Relaxed structures: Fm-3m PaAs(100) on I4/mmm Pt2Si(112)

4 cells of PaAs(100) on 3 of Pt2Si(112), with [011] along [11-1]; the film is strained by +2.4% and +0.0% in the plane and −0.2% along its normal. The learned potential PET-MAD placed the film on the substrate, for up to three pairs of terminations. DFT then relaxed up to 6 Å on each side of the interface, with the rest of the substrate held and the rest of the film rigid, and the same atoms of each slab alone.

The interface (16 As, 16 Pa, 36 Pt and 18 Si atoms), relaxed in r2SCAN+rVV10:
86
Lattice="4.0764 0 0 0 16.7071 0 0 0 34.56" pbc="T T F"
Si 2.414 2.789 6.615
Si 2.414 8.358 6.615
Si 2.414 13.927 6.615
Pt 0.376 1.43 6.728
Pt 0.377 4.143 6.731
Pt 0.376 6.999 6.728
Pt 0.377 9.712 6.731
Pt 0.376 12.568 6.728
Pt 0.377 15.281 6.731
Si 0.363 0.004 8.619
Si 0.363 5.572 8.619
Si 0.363 11.141 8.619
Pt 2.404 1.387 8.686
Pt 2.404 4.186 8.689
Pt 2.404 6.956 8.686
Pt 2.404 9.755 8.689
Pt 2.404 12.525 8.686
Pt 2.404 15.323 8.689
Pt 0.334 1.393 10.68
Si 2.37 2.785 10.672
Pt 0.334 4.177 10.679
Pt 0.334 6.962 10.68
Si 2.37 8.354 10.672
Pt 0.334 9.746 10.679
Pt 0.334 12.531 10.68
Si 2.37 13.923 10.672
Pt 0.334 15.315 10.679
Pt 2.368 1.39 12.674
Pt 2.37 4.169 12.677
Si 0.334 5.566 12.695
Pt 2.373 6.957 12.688
Pt 2.371 9.739 12.695
Si 0.333 11.132 12.698
Pt 2.371 12.529 12.692
Pt 2.37 15.311 12.685
Si 0.332 16.701 12.695
Pt 0.323 1.389 14.678
Pt 0.331 4.166 14.673
Pt 0.336 6.944 14.683
Pt 0.333 9.706 14.687
Pt 0.331 12.548 14.681
Pt 0.329 15.302 14.673
Si 2.365 2.767 14.754
Si 2.373 8.329 14.776
Si 2.368 13.93 14.772
Si 0.316 0.05 16.645
Si 0.331 11.128 16.58
Si 0.344 5.469 16.701
Pt 2.381 6.885 16.722
Pt 2.348 1.437 16.805
Pt 2.386 4.083 16.761
Pt 2.37 9.716 16.832
Pt 2.369 12.533 16.817
Pt 2.364 15.343 16.762
Pa 0.359 2.961 18.799
Pa 0.364 7.053 19.033
Pa 0.367 15.438 19.101
As 2.404 13.321 19.211
As 2.402 9.158 19.273
Pa 0.362 11.245 19.323
As 2.406 0.887 19.38
As 2.4 4.966 19.412
As 0.367 2.897 21.967
As 0.367 7.069 22.048
Pa 2.406 9.165 22.136
Pa 2.407 13.325 22.117
As 0.369 15.427 22.072
Pa 2.405 0.813 22.155
Pa 2.404 4.977 22.171
As 0.369 11.244 22.183
As 2.405 0.798 24.946
As 2.405 4.975 24.946
As 2.405 9.151 24.946
As 2.405 13.328 24.946
Pa 0.372 2.885 25.043
Pa 0.372 7.062 25.043
Pa 0.372 11.238 25.043
Pa 0.372 15.415 25.043
Pa 2.41 0.759 27.677
Pa 2.41 4.935 27.677
Pa 2.41 9.112 27.677
Pa 2.41 13.289 27.677
As 0.366 2.837 28.026
As 0.366 7.013 28.026
As 0.366 11.19 28.026
As 0.366 15.367 28.026

The strained slab of Fm-3m PaAs(100) alone (16 As and 16 Pa atoms), relaxed in r2SCAN+rVV10:
32
Lattice="4.0764 0 0 0 16.7071 0 0 0 22.4" pbc="T T F"
As 2.599 0.726 6.695
As 2.599 4.902 6.695
As 2.599 9.079 6.696
As 2.599 13.256 6.695
Pa 0.561 2.813 7.052
Pa 0.561 6.99 7.052
Pa 0.561 11.167 7.052
Pa 0.561 15.344 7.052
Pa 2.598 0.735 9.71
Pa 2.598 4.912 9.71
Pa 2.598 9.088 9.71
Pa 2.598 13.265 9.71
As 0.56 2.824 9.834
As 0.56 7 9.834
As 0.56 11.177 9.834
As 0.56 15.354 9.834
As 2.594 0.737 12.581
As 2.594 4.914 12.581
As 2.594 9.091 12.581
As 2.594 13.267 12.581
Pa 0.562 2.824 12.678
Pa 0.562 7.001 12.678
Pa 0.562 11.177 12.678
Pa 0.562 15.354 12.678
Pa 2.6 0.698 15.312
Pa 2.6 4.875 15.312
Pa 2.6 9.051 15.312
Pa 2.6 13.228 15.312
As 0.556 2.776 15.661
As 0.556 6.952 15.661
As 0.556 11.129 15.661
As 0.556 15.306 15.661
